Relaxed crystal structures

Y3O3BrCl2 (Cmme), relaxed in r2SCAN+D4:
{"group": "Cmme", "cell": {"a": 16.198, "b": 5.406, "c": 7.592}, "sites": [["Y", "4g", 0, 0.25, 0.1482], ["Y", "8n", 0.3324, 0.25, 0.1499], ["O", "4a", 0.25, 0, 0], ["O", "8h", 0.0836, 0, 0], ["Br", "4g", 0, 0.25, 0.6439], ["Cl", "8n", 0.3308, 0.25, 0.6602]]}

YOCl (Pmmn), relaxed in r2SCAN+D4:
{"group": "Pmmn", "origin": 2, "cell": {"a": 4.158, "b": 3.771, "c": 8.39}, "sites": [["Y", "2b", 0.25, 0.75, 0.1255], ["O", "2a", 0.25, 0.25, 0.9691], ["Cl", "2a", 0.25, 0.25, 0.3511]]}

LuY2O3Cl3 (Pmmn), relaxed in r2SCAN+D4:
{"group": "Pmmn", "origin": 2, "cell": {"a": 3.917, "b": 3.814, "c": 21.789}, "sites": [["Y", "2a", 0.25, 0.25, 0.0515], ["Y", "2a", 0.25, 0.25, 0.7433], ["Lu", "2a", 0.25, 0.25, 0.3565], ["O", "2b", 0.25, 0.75, 0.9996], ["O", "2b", 0.25, 0.75, 0.3036], ["O", "2b", 0.25, 0.75, 0.6867], ["Cl", "2a", 0.25, 0.25, 0.8861], ["Cl", "2a", 0.25, 0.25, 0.194], ["Cl", "2b", 0.25, 0.75, 0.4413]]}

Y2HfO4Cl2 (I4/mmm), relaxed in r2SCAN+D4:
{"group": "I4/mmm", "cell": {"a": 3.687, "c": 20.207}, "sites": [["Y", "4e", 0, 0, 0.3796], ["Hf", "2a", 0, 0, 0], ["O", "8g", 0, 0.5, 0.0614], ["Cl", "4e", 0, 0, 0.1921]]}

Y2AlO3Cl3 (C2/m), relaxed in r2SCAN+D4:
{"group": "C2/m", "cell": {"a": 6.204, "b": 10.859, "c": 9.774, "beta": 101.14}, "sites": [["Y", "8j", 0.8867, 0.3321, 0.164], ["Al", "4i", 0.8589, 0, 0.0925], ["O", "4i", 0.1538, 0, 0.1021], ["O", "8j", 0.7172, 0.1459, 0.0808], ["Cl", "4i", 0.6178, 0, 0.3296], ["Cl", "8j", 0.1141, 0.1734, 0.3402]]}

Y2ScO3Cl3 (Cmme), relaxed in r2SCAN+D4:
{"group": "Cmme", "cell": {"a": 15.958, "b": 5.31, "c": 7.041}, "sites": [["Sc", "4g", 0, 0.25, 0.1281], ["Y", "8n", 0.3335, 0.25, 0.1691], ["O", "4a", 0.25, 0, 0], ["O", "8h", 0.0805, 0, 0], ["Cl", "4g", 0, 0.25, 0.6472], ["Cl", "8n", 0.3342, 0.25, 0.6414]]}

LuY2O3Cl3 (P4/nmm), relaxed in r2SCAN+D4:
{"group": "P4/nmm", "origin": 2, "cell": {"a": 3.859, "c": 19.892}, "sites": [["Y", "2c", 0.25, 0.25, 0.0565], ["Y", "2c", 0.25, 0.25, 0.7182], ["Lu", "2c", 0.25, 0.25, 0.392], ["O", "2a", 0.75, 0.25, 0], ["O", "4f", 0.75, 0.25, 0.3382], ["Cl", "2c", 0.25, 0.25, 0.8751], ["Cl", "2c", 0.25, 0.25, 0.2133], ["Cl", "2c", 0.25, 0.25, 0.5406]]}
